Relaxed point defects in Re2W7B4C7 (Pmm2)

Each is one defect in a periodic cell, named by the atoms that it adds and removes. Nearby atoms may have rearranged, and its site needn't be the most stable one. Unless it was free, the lattice is the bulk crystal's, which may come from another functional.

Cu in place of one W atom (B48C84CuRe24W83), relaxed in r2SCAN:
240
Lattice="-8.7176 0 5.0388 8.7176 0 5.0388 0 27.3663 0" pbc="T T T"
W -0.01 6.582 0.005
W 0.001 9.42 0.003
W 0.001 12.261 0.002
W 0 15.099 0.001
W 0 17.938 0.001
W -0.001 20.779 0.005
B 0 25.851 0.005
C -0.055 5.201 1.633
Re 0.012 0.025 1.671
B -0.018 2.198 1.652
C 0.005 7.984 1.681
C 2.901 7.984 1.681
C -2.906 10.839 1.68
C 0.003 10.835 1.683
C 2.903 10.835 1.683
C -2.906 13.682 1.681
C 0 13.681 1.68
C 2.906 13.681 1.68
C -2.906 16.525 1.68
C 0 16.525 1.68
C 2.906 16.525 1.68
C -0.001 19.368 1.677
C -0.001 22.211 1.675
B -0.001 25.163 1.675
B -4.357 1.526 2.518
B -1.453 1.528 2.516
B 1.453 1.512 2.517
Cu 1.453 3.666 2.533
W -4.362 3.767 2.532
W -1.444 3.775 2.511
W 1.453 6.507 2.518
W -4.357 6.591 2.519
W -1.457 6.587 2.506
W -4.359 9.426 2.521
W -1.451 9.421 2.52
W 1.453 9.407 2.521
W 4.356 9.421 2.52
W -4.359 12.263 2.52
W -1.452 12.261 2.52
W 1.453 12.257 2.521
W 4.358 12.261 2.52
W -4.359 15.1 2.52
W -1.453 15.099 2.52
W 1.453 15.099 2.52
W 4.359 15.099 2.52
W -4.359 17.938 2.52
W -1.453 17.938 2.52
W 1.453 17.939 2.519
W 4.359 17.938 2.52
W -1.453 20.78 2.514
W 1.453 20.781 2.514
W -4.36 23.601 2.529
W -1.458 23.605 2.523
W 1.453 23.609 2.524
W 4.364 23.605 2.523
B -1.452 25.846 2.514
B 1.453 25.817 2.516
Re -7.265 0.004 4.211
Re -4.354 0.003 4.206
Re -1.452 0.007 4.207
Re 1.453 0.028 4.193
Re 4.358 0.007 4.207
Re 7.26 0.003 4.206
B -7.265 2.23 4.215
B -4.351 2.223 4.204
B -1.44 2.236 4.197
B 1.453 2.231 4.225
B 4.346 2.236 4.197
B 7.257 2.223 4.204
C -7.265 5.128 4.212
C -4.346 5.14 4.2
C -1.44 5.13 4.201
C 4.346 5.13 4.201
C 7.252 5.14 4.2
C -7.265 8.002 4.207
C -4.355 7.995 4.204
C -1.449 8.001 4.199
C 1.453 7.981 4.198
C 4.355 8.001 4.199
C 7.261 7.995 4.204
C -7.265 10.84 4.201
C -4.358 10.839 4.201
C -1.453 10.84 4.2
C 1.453 10.836 4.197
C 4.358 10.84 4.2
C 7.264 10.839 4.201
C -7.265 13.681 4.199
C -4.359 13.682 4.2
C -1.453 13.681 4.199
C 1.453 13.681 4.199
C 4.359 13.681 4.199
C 7.265 13.682 4.2
C -7.265 16.523 4.2
C -4.359 16.523 4.2
C -1.453 16.523 4.199
C 1.453 16.523 4.199
C 4.358 16.523 4.199
C 7.265 16.523 4.2
C -7.265 19.371 4.202
C -4.359 19.371 4.201
C -1.452 19.371 4.201
C 1.453 19.372 4.202
C 4.358 19.371 4.201
C 7.264 19.371 4.201
C -7.265 22.234 4.203
C -4.359 22.232 4.204
C -1.453 22.234 4.202
C 1.453 22.231 4.203
C 4.359 22.234 4.202
C 7.264 22.232 4.204
B -7.265 25.15 4.205
B -4.357 25.147 4.204
B -1.452 25.15 4.198
B 1.453 25.148 4.198
B 4.358 25.15 4.198
B 7.263 25.147 4.204
C 1.453 5.17 4.272
B -5.812 1.521 5.032
B -2.901 1.519 5.038
B -0.004 1.526 5.044
B 2.91 1.526 5.044
B 5.807 1.519 5.038
Re -5.806 3.748 5.019
Re -2.894 3.75 5.019
Re 5.8 3.75 5.019
W -5.802 6.582 5.044
W -2.897 6.589 5.038
W 5.803 6.589 5.038
W -5.813 9.42 5.042
W -2.904 9.425 5.039
W 0.001 9.419 5.038
W 2.905 9.419 5.038
W 5.81 9.425 5.039
W -5.812 12.261 5.041
W -2.906 12.261 5.04
W 0 12.261 5.039
W 2.905 12.261 5.039
W 5.811 12.261 5.04
W -5.812 15.099 5.04
W -2.906 15.1 5.039
W 0 15.1 5.039
W 2.906 15.1 5.039
W 5.812 15.1 5.039
W -5.812 17.938 5.039
W -2.906 17.938 5.039
W 0 17.939 5.039
W 2.906 17.939 5.039
W 5.812 17.938 5.039
W -5.811 20.779 5.044
W -2.904 20.779 5.042
W 0.001 20.781 5.043
W 2.905 20.781 5.043
W 5.81 20.779 5.042
Re -5.811 23.622 5.031
Re -2.903 23.622 5.026
Re 0 23.624 5.028
Re 2.905 23.624 5.028
Re 5.809 23.622 5.026
B -2.904 25.849 5.041
B 5.81 25.849 5.041
B -5.812 25.851 5.044
B 0.001 25.853 5.038
B 2.904 25.853 5.038
Re -0.007 3.748 5.052
Re 2.913 3.748 5.052
W 0.007 6.579 5.052
W 2.899 6.579 5.052
Re -5.824 0.025 6.71
Re -2.898 0.003 6.702
Re -0.005 0.002 6.709
Re 2.911 0.002 6.709
Re 5.803 0.003 6.702
B -5.794 2.198 6.691
B -2.906 2.21 6.71
B 0.003 2.206 6.723
B 2.903 2.206 6.723
B 5.812 2.21 6.71
C -5.757 5.201 6.672
C -2.901 5.155 6.714
C 0.002 5.163 6.731
C 2.903 5.163 6.731
C 5.807 5.155 6.714
C -2.907 7.999 6.714
C 0.002 7.999 6.718
C 2.904 7.999 6.718
C 5.813 7.999 6.714
C -2.906 10.839 6.719
C 0 10.838 6.72
C 2.906 10.838 6.72
C -2.906 13.682 6.719
C 0 13.682 6.719
C 2.906 13.682 6.719
C -2.906 16.525 6.719
C 0 16.525 6.718
C 2.906 16.525 6.718
C -5.811 19.368 6.716
C -2.905 19.367 6.716
C 0 19.367 6.716
C 2.906 19.367 6.716
C 5.811 19.367 6.716
C -5.811 22.211 6.714
C -2.905 22.212 6.714
C 0.001 22.212 6.714
C 2.905 22.212 6.714
C 5.811 22.212 6.714
B -5.811 25.163 6.714
B -2.904 25.162 6.712
B 0.002 25.161 6.713
B 2.904 25.161 6.713
B 5.809 25.162 6.712
W -4.368 3.775 7.55
W -4.355 6.587 7.545
B -4.359 1.528 7.555
B -1.455 1.526 7.557
B 1.453 1.52 7.558
W -1.45 3.767 7.571
W 1.453 3.771 7.579
W -1.454 6.591 7.558
W 1.453 6.592 7.567
W -1.453 9.426 7.559
W 1.453 9.426 7.561
W -1.453 12.263 7.559
W 1.453 12.262 7.559
W -1.453 15.1 7.559
W 1.453 15.1 7.559
W -1.453 17.938 7.558
W 1.453 17.938 7.559
W -4.359 20.78 7.552
W -1.452 20.779 7.554
W 1.453 20.779 7.555
W 4.358 20.779 7.554
W -1.452 23.601 7.567
W 1.453 23.603 7.57
B -4.36 25.846 7.553
B -1.452 25.838 7.556
B 1.453 25.842 7.555
B 4.358 25.838 7.556
B 0 1.521 10.07
Re -0.006 3.748 10.058
Re -0.001 23.622 10.07

Cu in place of one Re atom (B48C84CuRe23W84), relaxed in r2SCAN:
240
Lattice="-8.7176 0 5.0388 8.7176 0 5.0388 0 27.3663 0" pbc="T T T"
W 0 6.59 0.006
W 0.001 9.429 0.001
W 0.001 12.265 0
W 0.001 15.102 0
W 0.001 17.939 0.001
W 0 20.778 0.006
Re -0.003 0.001 1.66
B -2.901 2.206 1.679
B 0.006 2.209 1.674
C 0 5.158 1.678
C 0 8.003 1.679
C -2.906 10.842 1.679
C 0.001 10.842 1.68
C 2.907 10.842 1.68
C -2.905 13.684 1.68
C 0.001 13.684 1.68
C 2.907 13.684 1.68
C -2.906 16.526 1.679
C 0.001 16.526 1.68
C 2.907 16.526 1.68
C 0 19.365 1.679
C -0.001 22.209 1.678
B -2.901 25.162 1.679
B 0.006 25.159 1.674
B -4.351 1.531 2.518
B -1.442 1.521 2.524
B 4.35 1.521 2.524
B 1.454 1.559 2.506
W -4.355 3.771 2.529
W -1.453 3.768 2.528
W 1.454 3.755 2.534
W 4.361 3.768 2.528
W -1.453 6.59 2.515
W 1.454 6.587 2.518
W -4.358 9.429 2.519
W -1.452 9.428 2.519
W 1.454 9.428 2.52
W -4.358 12.266 2.52
W -1.452 12.266 2.52
W 1.454 12.265 2.52
W 4.36 12.266 2.52
W -4.358 15.102 2.52
W -1.452 15.102 2.52
W 1.454 15.102 2.52
W 4.36 15.102 2.52
W -4.358 17.939 2.519
W -1.452 17.939 2.519
W 1.454 17.94 2.52
W -1.453 20.778 2.515
W 1.454 20.78 2.518
W -4.355 23.597 2.529
W -1.453 23.599 2.528
W 1.454 23.612 2.534
W 4.361 23.599 2.528
B -4.351 25.837 2.518
B -1.442 25.846 2.524
B 1.454 25.808 2.506
B 4.35 25.846 2.524
Re -7.264 0.001 4.202
Re -4.357 0.001 4.211
Re -1.472 0.001 4.205
Cu 1.454 0.001 4.224
Re 4.38 0.001 4.205
Re 7.265 0.001 4.211
B -7.264 2.218 4.2
B -4.358 2.221 4.205
B -1.448 2.217 4.205
B 1.454 2.232 4.198
B 4.356 2.217 4.205
B 7.266 2.221 4.205
C -7.264 5.139 4.203
C -4.357 5.136 4.203
C -1.449 5.135 4.203
C 4.357 5.135 4.203
C 7.265 5.136 4.203
C 1.454 5.177 4.206
C -7.264 7.996 4.203
C -4.358 7.996 4.201
C -1.451 7.998 4.199
C 1.454 7.998 4.202
C 4.359 7.998 4.199
C 7.266 7.996 4.201
C -7.264 10.843 4.2
C -4.358 10.843 4.199
C -1.452 10.843 4.199
C 1.454 10.844 4.199
C 4.36 10.843 4.199
C 7.266 10.843 4.199
C -7.264 13.684 4.199
C -4.358 13.684 4.199
C -1.452 13.684 4.199
C 1.454 13.684 4.199
C 4.36 13.684 4.199
C 7.266 13.684 4.199
C -7.264 16.525 4.2
C -4.358 16.525 4.199
C -1.452 16.524 4.199
C 1.454 16.524 4.199
C 4.36 16.524 4.199
C 7.266 16.525 4.199
C -7.264 19.372 4.203
C -4.358 19.371 4.201
C -1.451 19.369 4.199
C 1.454 19.37 4.202
C 4.359 19.369 4.199
C 7.265 19.371 4.201
C -7.264 22.229 4.203
C -4.358 22.232 4.203
C -1.449 22.233 4.203
C 1.454 22.19 4.206
C 4.357 22.233 4.203
C 7.265 22.232 4.203
B -7.264 25.15 4.2
B -4.358 25.147 4.205
B 1.454 25.136 4.198
B 7.266 25.147 4.205
B -1.448 25.151 4.205
B 4.356 25.15 4.205
B -8.712 1.525 5.04
B -5.815 1.525 5.04
B -2.905 1.526 5.049
B 0 1.545 5.047
B 2.908 1.545 5.047
B 5.813 1.526 5.049
Re 0.008 3.736 5.027
Re 2.9 3.736 5.027
Re -5.811 3.751 5.023
Re -2.906 3.75 5.028
Re 5.814 3.75 5.027
W -5.81 6.59 5.044
W -2.903 6.59 5.041
W 0.003 6.587 5.043
W 2.905 6.587 5.043
W 5.811 6.59 5.041
W -5.811 9.428 5.04
W -2.904 9.429 5.039
W 0.001 9.428 5.039
W 2.907 9.428 5.039
W 5.812 9.429 5.039
W -5.811 12.265 5.039
W -2.905 12.265 5.039
W 0.001 12.265 5.039
W 2.907 12.265 5.039
W 5.813 12.265 5.039
W -5.811 15.102 5.039
W -2.905 15.102 5.039
W 0.001 15.102 5.039
W 2.907 15.102 5.039
W 5.813 15.102 5.039
W -5.811 17.939 5.04
W -2.904 17.939 5.039
W 0.001 17.94 5.039
W 2.907 17.94 5.039
W 5.812 17.939 5.039
W -5.81 20.778 5.044
W -2.903 20.777 5.041
W 0.003 20.781 5.043
W 2.905 20.781 5.043
W 5.811 20.777 5.041
Re -5.811 23.617 5.023
Re -2.906 23.617 5.027
Re 0.008 23.631 5.027
Re 2.9 23.631 5.027
Re 5.814 23.617 5.027
B -8.712 25.842 5.04
B -5.815 25.842 5.04
B -2.906 25.842 5.049
B 0 25.822 5.047
B 2.909 25.822 5.047
B 5.813 25.842 5.049
Re -5.807 0.001 6.699
Re -2.913 0.001 6.71
Re -0.007 0.001 6.723
Re 2.915 0.001 6.723
Re 5.821 0.001 6.71
B -5.816 2.209 6.713
B -2.908 2.206 6.717
B 0.001 2.205 6.715
B 2.907 2.205 6.715
C -5.809 5.158 6.717
C -2.904 5.159 6.713
C 0.003 5.153 6.713
C 2.905 5.153 6.713
C 5.812 5.159 6.713
C -5.81 8.003 6.718
C -2.904 8.001 6.715
C 0.002 8.002 6.717
C 2.906 8.002 6.717
C 5.812 8.001 6.716
C -2.904 10.842 6.718
C 0.001 10.842 6.718
C 2.907 10.842 6.718
C -2.905 13.684 6.718
C 0.001 13.684 6.718
C 2.907 13.684 6.718
C -2.904 16.526 6.718
C 0.001 16.526 6.718
C 2.907 16.526 6.718
C -5.81 19.365 6.718
C -2.904 19.367 6.715
C 0.002 19.365 6.717
C 2.906 19.365 6.717
C 5.812 19.367 6.715
C -5.809 22.209 6.717
C -2.904 22.209 6.713
C 0.003 22.214 6.713
C 2.905 22.214 6.713
C 5.812 22.209 6.713
B -5.816 25.159 6.713
B -2.909 25.161 6.717
B 0.001 25.162 6.715
B 2.907 25.162 6.715
B 1.454 1.517 7.549
B 1.454 25.851 7.549
B -1.458 1.531 7.557
W -1.455 3.771 7.568
W 1.454 3.769 7.57
W -4.357 6.59 7.553
W -1.45 6.591 7.555
W 1.454 6.59 7.555
W 4.358 6.591 7.555
W -4.357 9.428 7.558
W -1.452 9.429 7.558
W 1.454 9.428 7.559
W -1.452 12.266 7.558
W 1.454 12.265 7.559
W -1.452 15.102 7.558
W 1.454 15.102 7.559
W -4.357 17.939 7.558
W -1.452 17.938 7.558
W 1.454 17.939 7.559
W -4.357 20.778 7.553
W -1.45 20.776 7.555
W 1.454 20.777 7.555
W 4.358 20.776 7.555
W -1.455 23.597 7.568
W 1.454 23.598 7.57
B -1.458 25.837 7.557
Re 0.002 3.751 10.062
Re 0.002 23.617 10.062

Cu in place of one B atom (B47C84CuRe24W84), relaxed in r2SCAN:
240
Lattice="-8.7176 0 5.0388 8.7176 0 5.0388 0 27.3663 0" pbc="T T T"
Cu 0.001 1.521 0.002
W 0.001 6.619 0.004
W 0.001 9.441 0
W 0.001 12.271 0
W 0.001 15.102 0.001
W 0.001 17.934 0.001
W 0.001 20.768 0.006
B 0.001 25.867 0.002
C 0.001 5.178 1.678
C 0.001 8.014 1.678
C -2.905 10.849 1.679
C 0.001 10.849 1.68
C 2.907 10.848 1.679
C -2.905 13.686 1.68
C 0.001 13.686 1.68
C 2.907 13.686 1.68
C -2.905 16.524 1.68
C 0.001 16.524 1.68
C 2.907 16.524 1.68
C -2.906 19.361 1.679
C 0.001 19.361 1.678
C 0.001 22.202 1.678
B 0.001 25.148 1.677
B 0.001 2.226 1.812
Re 0.001 27.309 1.783
B -4.352 1.531 2.515
B -1.456 1.528 2.529
B 1.458 1.528 2.529
W -4.353 3.775 2.527
W -1.454 3.783 2.54
W 1.456 3.783 2.54
W 4.355 3.775 2.527
W -1.454 6.604 2.518
W 1.456 6.604 2.518
W -4.358 9.437 2.519
W -1.452 9.438 2.52
W 1.454 9.438 2.52
W 4.36 9.437 2.519
W -4.358 12.27 2.52
W -1.452 12.27 2.52
W 1.454 12.27 2.52
W 4.36 12.27 2.52
W -4.358 15.102 2.52
W -1.452 15.102 2.52
W 1.454 15.102 2.52
W 4.36 15.102 2.52
W -4.358 17.934 2.52
W -1.452 17.934 2.52
W 1.454 17.934 2.52
W 4.36 17.934 2.52
W -1.453 20.768 2.517
W 1.455 20.768 2.517
W -4.36 23.591 2.531
W -1.455 23.584 2.531
W 1.457 23.584 2.531
W 4.362 23.591 2.531
B -1.462 25.817 2.529
B 1.464 25.817 2.529
B -7.153 2.251 4.142
B 7.155 2.252 4.142
B -4.349 2.221 4.201
B -1.454 2.217 4.214
B 1.456 2.217 4.214
B 4.351 2.221 4.201
C -4.352 5.149 4.201
C -1.452 5.149 4.206
C 1.454 5.149 4.206
C 4.354 5.149 4.201
C -7.258 5.161 4.2
C 7.26 5.161 4.2
C -7.262 8.011 4.2
C -4.357 8.007 4.2
C -1.452 8.007 4.202
C 1.454 8.007 4.202
C 4.359 8.007 4.2
C 7.264 8.011 4.2
C -1.452 10.85 4.199
C 1.454 10.85 4.199
C -7.263 10.851 4.199
C -4.358 10.85 4.199
C 4.36 10.85 4.199
C 7.265 10.851 4.199
C -7.263 13.687 4.199
C -4.358 13.686 4.199
C -1.452 13.686 4.199
C 1.454 13.686 4.199
C 4.36 13.686 4.199
C 7.266 13.687 4.199
C -7.264 16.523 4.2
C -4.358 16.522 4.2
C -1.452 16.522 4.2
C 1.454 16.522 4.2
C 4.36 16.522 4.2
C 7.266 16.523 4.2
C -7.264 19.365 4.203
C -4.358 19.365 4.202
C -1.452 19.364 4.202
C 1.454 19.364 4.202
C 4.36 19.365 4.202
C 7.266 19.365 4.203
C -7.264 22.224 4.205
C -4.358 22.218 4.205
C -1.453 22.218 4.204
C 1.455 22.218 4.204
C 4.36 22.218 4.205
C 7.266 22.224 4.205
B -7.262 25.131 4.202
B -4.352 25.133 4.202
B -1.455 25.134 4.209
B 1.457 25.134 4.209
B 4.354 25.133 4.202
B 7.265 25.131 4.202
Re -7.171 27.305 4.153
Re 7.173 27.305 4.153
Re -4.352 27.361 4.208
Re -1.45 27.36 4.213
Re 1.452 27.36 4.213
Re 4.354 27.361 4.208
B -5.802 1.52 5.04
B -2.906 1.521 5.043
B 2.908 1.521 5.043
B 5.804 1.52 5.04
Re -5.796 3.764 5.022
Re -2.903 3.752 5.025
Re 0.001 3.753 5.029
Re 2.905 3.752 5.025
Re 5.798 3.764 5.022
W -5.807 6.603 5.043
W -2.905 6.599 5.042
W 0.001 6.599 5.042
W 2.907 6.599 5.042
W 5.809 6.603 5.043
W -5.81 9.438 5.039
W -2.905 9.436 5.039
W 0.001 9.437 5.039
W 2.907 9.436 5.039
W 5.812 9.438 5.039
W -5.811 12.27 5.039
W -2.905 12.27 5.039
W 0.001 12.27 5.039
W 2.907 12.27 5.039
W 5.813 12.27 5.039
W -5.811 15.102 5.039
W -2.905 15.102 5.039
W 0.001 15.102 5.039
W 2.907 15.102 5.039
W 5.813 15.102 5.039
W -5.811 17.935 5.04
W -2.905 17.935 5.04
W 0.001 17.935 5.039
W 2.907 17.935 5.04
W 5.813 17.935 5.04
W -5.811 20.769 5.045
W -2.905 20.77 5.044
W 0.001 20.771 5.043
W 2.907 20.77 5.044
W 5.813 20.769 5.045
Re -5.808 23.604 5.029
Re -2.904 23.61 5.028
Re 0.001 23.611 5.025
Re 2.906 23.61 5.028
Re 5.81 23.605 5.029
B -5.798 25.826 5.042
B -2.905 25.837 5.044
B 0.001 25.834 5.046
B 2.908 25.837 5.044
B 5.8 25.826 5.042
B 0.001 1.524 5.05
B -5.811 2.21 6.713
B -2.911 2.206 6.708
B 0.001 2.213 6.716
B 2.913 2.206 6.708
B 5.813 2.211 6.713
C -5.811 5.173 6.713
C -2.908 5.17 6.712
C 0.001 5.175 6.715
C 2.91 5.17 6.712
C 5.813 5.173 6.713
C -5.809 8.011 6.716
C -2.906 8.012 6.715
C 0.001 8.012 6.714
C 2.908 8.012 6.715
C 5.811 8.011 6.716
C -2.905 10.849 6.718
C 0.001 10.849 6.718
C 2.907 10.849 6.718
C -2.905 13.686 6.719
C 0.001 13.686 6.719
C 2.907 13.686 6.719
C -2.905 16.524 6.719
C 0.001 16.524 6.718
C 2.907 16.524 6.719
C -5.81 19.36 6.717
C -2.904 19.36 6.717
C 0.001 19.36 6.716
C 2.906 19.36 6.717
C -5.81 22.199 6.716
C -2.905 22.197 6.715
C 0.001 22.198 6.713
C 2.907 22.197 6.715
C 5.812 22.199 6.716
B -2.908 25.146 6.71
B 0.001 25.148 6.711
B 2.91 25.146 6.71
B -5.807 25.15 6.716
B 5.809 25.15 6.716
Re -5.816 27.36 6.703
Re -2.905 27.36 6.705
Re 0.001 27.361 6.713
Re 2.907 27.36 6.705
Re 5.818 27.36 6.703
B -1.46 1.531 7.549
B 1.462 1.531 7.549
B -1.456 25.816 7.545
B 1.458 25.816 7.545
B -4.363 1.531 7.554
W -1.457 3.783 7.558
W 1.459 3.783 7.558
W -4.358 6.601 7.554
W -1.454 6.604 7.55
W 1.456 6.604 7.55
W 4.36 6.601 7.554
W -1.453 9.438 7.557
W 1.455 9.438 7.557
W -1.452 12.27 7.558
W 1.454 12.27 7.558
W -1.452 15.102 7.559
W 1.454 15.102 7.559
W -1.452 17.935 7.559
W 1.454 17.935 7.559
W -4.356 20.77 7.556
W -1.451 20.769 7.554
W 1.453 20.769 7.554
W 4.359 20.77 7.556
W -1.452 23.585 7.565
W 1.454 23.585 7.565
B -4.358 25.829 7.556
B 4.36 25.829 7.556
Re 0.001 3.855 10.061
Re 0.001 23.605 10.069

Cu in place of one C atom (B48C83CuRe24W84), relaxed in r2SCAN:
240
Lattice="-8.7176 0 5.0388 8.7176 0 5.0388 0 27.3663 0" pbc="T T T"
W 0.001 15.111 0.001
W 0.001 17.942 0.001
W 0.001 20.774 0.005
B 0.001 25.833 0.005
B -2.896 2.188 1.679
B -0.002 2.177 1.662
C -2.895 5.162 1.681
C 0.014 5.163 1.669
C -2.899 8.016 1.679
C -0.008 8.027 1.662
C -2.904 10.859 1.68
C 0.001 10.86 1.677
C -2.905 13.696 1.68
C 0.001 13.696 1.68
C 2.907 13.696 1.68
C -2.905 16.532 1.68
C 0.001 16.532 1.68
C 2.907 16.532 1.68
C 0.001 19.366 1.678
C 0 22.202 1.677
B 0.001 25.145 1.676
Re 0.002 27.352 1.661
W 1.454 3.684 2.419
B -4.351 1.51 2.524
B -1.453 1.498 2.517
B 1.454 1.493 2.524
W -4.345 3.769 2.536
W -1.443 3.769 2.54
W 4.351 3.769 2.54
W -4.349 6.601 2.524
W -1.449 6.601 2.519
W 4.357 6.601 2.519
W 1.454 6.667 2.461
W -4.354 9.448 2.523
W -1.454 9.45 2.517
W 1.454 9.457 2.521
W -4.357 12.28 2.52
W -1.452 12.281 2.52
W 1.454 12.284 2.518
W 4.36 12.281 2.52
W -4.358 15.111 2.52
W -1.452 15.112 2.52
W 1.454 15.112 2.52
W 4.36 15.112 2.52
W -4.358 17.941 2.52
W -1.452 17.942 2.52
W 1.454 17.942 2.52
W 4.36 17.942 2.52
W -1.452 20.775 2.516
W 1.454 20.775 2.515
W -4.356 23.589 2.531
W -1.454 23.591 2.526
W 1.454 23.592 2.525
W 4.362 23.591 2.526
B -4.357 25.824 2.519
B -1.451 25.82 2.517
B 1.454 25.822 2.52
B -4.362 2.206 4.204
B -1.479 2.185 4.203
B 1.454 2.234 4.199
B 4.387 2.185 4.202
B 7.27 2.206 4.204
C -4.362 5.141 4.203
C -1.464 5.136 4.221
C 4.372 5.136 4.221
C 7.27 5.141 4.203
C -4.36 8.011 4.201
C -1.476 8.031 4.197
C 1.454 8.025 4.198
C 4.384 8.031 4.197
C 7.268 8.011 4.201
C -7.264 10.859 4.198
C -4.359 10.859 4.199
C -1.455 10.862 4.2
C 1.454 10.867 4.198
C 4.362 10.862 4.2
C -7.264 13.696 4.199
C -4.358 13.696 4.199
C -1.452 13.696 4.199
C 1.454 13.697 4.199
C 4.36 13.696 4.199
C 7.266 13.696 4.199
C -7.264 16.53 4.2
C -4.358 16.53 4.2
C -1.452 16.53 4.199
C 1.454 16.53 4.2
C 4.36 16.53 4.199
C 7.266 16.53 4.2
C -7.264 19.371 4.202
C -4.357 19.371 4.202
C -1.451 19.371 4.202
C 1.454 19.37 4.202
C 4.359 19.371 4.202
C 7.265 19.371 4.202
C -7.264 22.225 4.206
C -4.357 22.223 4.204
C -1.451 22.223 4.204
C 1.454 22.226 4.205
C 4.359 22.223 4.204
C 7.265 22.223 4.204
B -7.264 25.136 4.205
B -4.358 25.135 4.204
B -1.451 25.13 4.201
B 1.454 25.123 4.201
B 4.359 25.131 4.201
B 7.266 25.135 4.204
Re -1.46 27.35 4.207
Re 1.454 27.346 4.209
Re 4.368 27.35 4.207
Re -7.264 27.355 4.209
Re -4.36 27.353 4.209
Re 7.268 27.353 4.209
Cu 1.454 5.111 4.26
B -5.812 1.506 5.034
B -2.916 1.503 5.045
B 0.002 1.478 5.04
B 2.906 1.478 5.04
B 5.824 1.503 5.045
Re -5.812 3.746 5.009
Re -2.929 3.742 5.03
Re 5.837 3.742 5.03
W -5.809 6.599 5.032
W -2.919 6.599 5.045
W 5.827 6.599 5.045
W -5.81 9.446 5.034
W -2.911 9.447 5.04
W 5.819 9.447 5.04
W 0 9.46 5.038
W 2.908 9.46 5.038
W -8.716 12.28 5.038
W -5.811 12.28 5.038
W -2.906 12.281 5.039
W 0 12.285 5.039
W 2.908 12.285 5.039
W 5.814 12.281 5.039
W -5.811 15.111 5.039
W -2.905 15.111 5.039
W 0.001 15.112 5.039
W 2.907 15.112 5.039
W 5.813 15.111 5.039
W -5.81 17.942 5.04
W -2.905 17.942 5.039
W 0.001 17.942 5.04
W 2.907 17.942 5.04
W 5.813 17.942 5.039
W -5.811 20.774 5.044
W -2.904 20.774 5.044
W 0.001 20.775 5.045
W 2.907 20.775 5.045
W 5.812 20.774 5.044
Re -5.811 23.61 5.027
Re -2.904 23.608 5.027
Re 0 23.608 5.032
Re 2.908 23.608 5.032
Re 5.812 23.608 5.027
B -5.811 25.833 5.044
B -2.904 25.833 5.042
B 0.003 25.829 5.042
B 2.905 25.829 5.042
B 5.812 25.833 5.042
Re -0.124 3.644 5.085
Re 3.031 3.644 5.085
W -0.07 6.676 5.069
W 2.978 6.676 5.069
B -5.808 2.177 6.701
B -2.914 2.188 6.717
B -0.01 2.17 6.725
B 2.918 2.169 6.725
C -5.823 5.163 6.708
C -2.915 5.162 6.72
C -0.021 5.16 6.703
C 2.929 5.16 6.703
C -5.801 8.027 6.701
C -2.911 8.016 6.718
C -0.007 8.033 6.732
C 2.915 8.033 6.732
C -5.81 10.86 6.716
C -2.906 10.859 6.718
C 0 10.861 6.719
C 2.908 10.861 6.719
C -2.905 13.696 6.719
C 0.001 13.697 6.719
C 2.907 13.697 6.719
C -2.905 16.532 6.718
C 0.001 16.532 6.719
C 2.907 16.532 6.719
C -5.811 19.366 6.717
C -2.905 19.366 6.717
C 0.001 19.367 6.717
C 2.907 19.367 6.717
C 5.813 19.366 6.717
C -5.81 22.202 6.715
C -2.903 22.204 6.715
C 0.001 22.205 6.716
C 2.907 22.205 6.716
C 5.811 22.204 6.715
B -5.81 25.145 6.714
B -2.905 25.148 6.714
B 0.001 25.148 6.717
B 2.907 25.148 6.717
B 5.813 25.148 6.714
Re -0.004 27.349 6.714
Re 2.912 27.349 6.714
Re -5.811 27.352 6.7
Re -2.907 27.352 6.707
Re 5.814 27.352 6.707
W 1.454 3.771 7.543
W 1.454 6.6 7.543
B -4.357 1.498 7.556
B -1.459 1.51 7.563
B 1.454 1.5 7.558
W -1.465 3.769 7.575
W -1.461 6.601 7.562
W -1.455 9.448 7.561
W 1.454 9.449 7.56
W -4.356 9.45 7.556
W -1.452 12.28 7.559
W 1.454 12.281 7.559
W -1.452 15.111 7.559
W 1.454 15.111 7.559
W -1.452 17.941 7.559
W 1.454 17.941 7.559
W -4.357 20.775 7.554
W -1.452 20.773 7.555
W 1.454 20.774 7.556
W 4.36 20.773 7.555
W -1.454 23.589 7.57
W 1.454 23.589 7.571
B -4.358 25.82 7.556
B -1.453 25.824 7.558
B 1.454 25.822 7.56
B 1.454 2.208 9.228
C 1.454 5.141 9.228
C 1.454 8.008 9.231
C -1.451 10.859 9.238
Re 0.003 3.746 10.048
B 0.002 1.506 10.073
W -0.001 6.599 10.07
W 0 9.446 10.073
Re 0.002 23.61 10.066
